Relaxed crystal structures

TaRu2Al2 (I4/mmm), relaxed in r2SCAN:
{"group": "I4/mmm", "cell": {"a": 3.085, "c": 15.202}, "sites": [["Ta", "2a", 0, 0, 0], ["Ru", "4e", 0, 0, 0.3872], ["Al", "4e", 0, 0, 0.1975]]}

Ta4Ru3Pd2 (I4/mmm), relaxed in r2SCAN:
{"group": "I4/mmm", "cell": {"a": 3.032, "c": 31.177}, "sites": [["Ru", "2a", 0, 0, 0], ["Ta", "4e", 0, 0, 0.4456], ["Ru", "4e", 0, 0, 0.1046], ["Ta", "4e", 0, 0, 0.3365], ["Pd", "4e", 0, 0, 0.2198]]}

Ti3TaRu3Cu2 (I4mm), relaxed in r2SCAN:
{"group": "I4mm", "cell": {"a": 3.105, "c": 26.725}, "sites": [["Ru", "2a", 0, 0, 0], ["Ta", "2a", 0, 0, 0.559], ["Ru", "2a", 0, 0, 0.1196], ["Ti", "2a", 0, 0, 0.676], ["Cu", "2a", 0, 0, 0.2299], ["Ti", "2a", 0, 0, 0.4417], ["Ru", "2a", 0, 0, 0.885], ["Ti", "2a", 0, 0, 0.3292], ["Cu", "2a", 0, 0, 0.7751]]}

Ta3Ru8Al7 (Cmmm), relaxed in r2SCAN:
{"group": "Cmmm", "cell": {"a": 4.366, "b": 26.938, "c": 4.367}, "sites": [["Ta", "2a", 0, 0, 0], ["Al", "2c", 0.5, 0, 0.5], ["Ru", "4i", 0, 0.4429, 0], ["Ru", "4j", 0, 0.0571, 0.5], ["Al", "4i", 0, 0.1145, 0], ["Ta", "4j", 0, 0.3864, 0.5], ["Ru", "4i", 0, 0.3274, 0], ["Ru", "4j", 0, 0.1727, 0.5], ["Al", "4i", 0, 0.2203, 0], ["Al", "4j", 0, 0.2785, 0.5]]}

Ru2TaAl (Fm-3m), no spin, relaxed in r2SCAN:
{"group": "Fm-3m", "cell": {"a": 6.154}, "sites": [["Ta", "4a", 0, 0, 0], ["Al", "4b", 0.5, 0.5, 0.5], ["Ru", "8c", 0.25, 0.25, 0.25]]}

Ta3Ru8Al6Si (Cmmm), relaxed in r2SCAN:
{"group": "Cmmm", "cell": {"a": 4.361, "b": 26.824, "c": 4.362}, "sites": [["Ta", "2a", 0, 0, 0], ["Si", "2c", 0.5, 0, 0.5], ["Ru", "4i", 0, 0.4441, 0], ["Ru", "4j", 0, 0.0558, 0.5], ["Al", "4i", 0, 0.1146, 0], ["Ta", "4j", 0, 0.3865, 0.5], ["Ru", "4i", 0, 0.3281, 0], ["Ru", "4j", 0, 0.172, 0.5], ["Al", "4i", 0, 0.2202, 0], ["Al", "4j", 0, 0.2787, 0.5]]}

TiTa2Ru8Al7 (Cmmm), relaxed in r2SCAN:
{"group": "Cmmm", "cell": {"a": 4.355, "b": 26.847, "c": 4.354}, "sites": [["Ti", "2a", 0, 0, 0], ["Al", "2c", 0.5, 0, 0.5], ["Ru", "4i", 0, 0.4434, 0], ["Ru", "4j", 0, 0.0566, 0.5], ["Al", "4i", 0, 0.1132, 0], ["Ta", "4j", 0, 0.388, 0.5], ["Ru", "4i", 0, 0.3278, 0], ["Ru", "4j", 0, 0.1723, 0.5], ["Al", "4i", 0, 0.2196, 0], ["Al", "4j", 0, 0.279, 0.5]]}

TaRu4Al4 (Cmmm), relaxed in r2SCAN:
{"group": "Cmmm", "cell": {"a": 4.343, "b": 26.737, "c": 4.342}, "sites": [["Al", "2a", 0, 0, 0], ["Al", "2c", 0.5, 0, 0.5], ["Ru", "4i", 0, 0.4444, 0], ["Ru", "4j", 0, 0.0556, 0.5], ["Al", "4i", 0, 0.112, 0], ["Ta", "4j", 0, 0.3887, 0.5], ["Ru", "4i", 0, 0.3281, 0], ["Ru", "4j", 0, 0.172, 0.5], ["Al", "4i", 0, 0.2193, 0], ["Al", "4j", 0, 0.2793, 0.5]]}

Ta2Ru8Al7Si (Amm2), relaxed in r2SCAN:
{"group": "Amm2", "cell": {"a": 4.347, "b": 4.342, "c": 26.506}, "sites": [["Al", "2a", 0, 0, 0], ["Al", "2b", 0.5, 0, 0.5], ["Ru", "2a", 0, 0, 0.443], ["Ru", "2a", 0, 0, 0.5556], ["Ru", "2b", 0.5, 0, 0.0557], ["Ru", "2b", 0.5, 0, 0.9431], ["Al", "2a", 0, 0, 0.112], ["Al", "2a", 0, 0, 0.8876], ["Ta", "2b", 0.5, 0, 0.3888], ["Ta", "2b", 0.5, 0, 0.6111], ["Ru", "2a", 0, 0, 0.3248], ["Ru", "2a", 0, 0, 0.6732], ["Ru", "2b", 0.5, 0, 0.1733], ["Ru", "2b", 0.5, 0, 0.8248], ["Al", "2a", 0, 0, 0.2199], ["Al", "2a", 0, 0, 0.7778], ["Si", "2b", 0.5, 0, 0.2792], ["Al", "2b", 0.5, 0, 0.7211]]}

Ta2Ru8Al7Ge (Amm2), relaxed in revTPSS:
{"group": "Amm2", "cell": {"a": 4.344, "b": 4.34, "c": 26.512}, "sites": [["Al", "2a", 0, 0, 0], ["Al", "2b", 0.5, 0, 0.4999], ["Ru", "2a", 0, 0, 0.4438], ["Ru", "2a", 0, 0, 0.5555], ["Ru", "2b", 0.5, 0, 0.0555], ["Ru", "2b", 0.5, 0, 0.9438], ["Al", "2a", 0, 0, 0.1114], ["Al", "2a", 0, 0, 0.8883], ["Ta", "2b", 0.5, 0, 0.3893], ["Ta", "2b", 0.5, 0, 0.6105], ["Ru", "2a", 0, 0, 0.3268], ["Ru", "2a", 0, 0, 0.6726], ["Ru", "2b", 0.5, 0, 0.1717], ["Ru", "2b", 0.5, 0, 0.8268], ["Al", "2a", 0, 0, 0.219], ["Al", "2a", 0, 0, 0.7789], ["Ge", "2b", 0.5, 0, 0.2783], ["Al", "2b", 0.5, 0, 0.72]]}

Ta2Ru8Ga7Ge (Amm2), relaxed in r2SCAN:
{"group": "Amm2", "cell": {"a": 4.386, "b": 4.378, "c": 26.571}, "sites": [["Ga", "2a", 0, 0, 0], ["Ga", "2b", 0.5, 0, 0.5001], ["Ru", "2a", 0, 0, 0.4441], ["Ru", "2a", 0, 0, 0.555], ["Ru", "2b", 0.5, 0, 0.0551], ["Ru", "2b", 0.5, 0, 0.9442], ["Ga", "2a", 0, 0, 0.1114], ["Ga", "2a", 0, 0, 0.888], ["Ta", "2b", 0.5, 0, 0.3899], ["Ta", "2b", 0.5, 0, 0.6105], ["Ru", "2a", 0, 0, 0.3267], ["Ru", "2a", 0, 0, 0.6722], ["Ru", "2b", 0.5, 0, 0.1718], ["Ru", "2b", 0.5, 0, 0.8268], ["Ga", "2a", 0, 0, 0.2197], ["Ga", "2a", 0, 0, 0.7774], ["Ge", "2b", 0.5, 0, 0.2792], ["Ga", "2b", 0.5, 0, 0.7203]]}

Ta3Ru12Ga10Ge (Amm2), relaxed in r2SCAN:
{"group": "Amm2", "cell": {"a": 4.364, "b": 4.36, "c": 38.621}, "sites": [["Ta", "2a", 0, 0, 0], ["Ga", "2b", 0.5, 0, 0.5], ["Ru", "2a", 0, 0, 0.4599], ["Ru", "2a", 0, 0, 0.5401], ["Ru", "2b", 0.5, 0, 0.0401], ["Ru", "2b", 0.5, 0, 0.9599], ["Ga", "2a", 0, 0, 0.0776], ["Ga", "2a", 0, 0, 0.9225], ["Ga", "2b", 0.5, 0, 0.4236], ["Ga", "2b", 0.5, 0, 0.5767], ["Ru", "2a", 0, 0, 0.384], ["Ru", "2a", 0, 0, 0.6157], ["Ru", "2b", 0.5, 0, 0.1157], ["Ru", "2b", 0.5, 0, 0.884], ["Ga", "2a", 0, 0, 0.1547], ["Ga", "2a", 0, 0, 0.8451], ["Ta", "2b", 0.5, 0, 0.3469], ["Ta", "2b", 0.5, 0, 0.6536], ["Ru", "2a", 0, 0, 0.303], ["Ru", "2a", 0, 0, 0.6965], ["Ru", "2b", 0.5, 0, 0.1962], ["Ru", "2b", 0.5, 0, 0.803], ["Ga", "2a", 0, 0, 0.2292], ["Ga", "2a", 0, 0, 0.769], ["Ge", "2b", 0.5, 0, 0.2704], ["Ga", "2b", 0.5, 0, 0.7295]]}

Ta3Ru12Ga10Ge (Cmmm), relaxed in r2SCAN:
{"group": "Cmmm", "cell": {"a": 4.348, "b": 38.74, "c": 4.35}, "sites": [["Ta", "2a", 0, 0, 0], ["Ge", "2c", 0.5, 0, 0.5], ["Ru", "4i", 0, 0.4605, 0], ["Ru", "4j", 0, 0.0395, 0.5], ["Ga", "4i", 0, 0.078, 0], ["Ga", "4j", 0, 0.4222, 0.5], ["Ru", "4i", 0, 0.3846, 0], ["Ru", "4j", 0, 0.1155, 0.5], ["Ga", "4i", 0, 0.1551, 0], ["Ta", "4j", 0, 0.3457, 0.5], ["Ru", "4i", 0, 0.304, 0], ["Ru", "4j", 0, 0.196, 0.5], ["Ga", "4i", 0, 0.2299, 0], ["Ga", "4j", 0, 0.2696, 0.5]]}
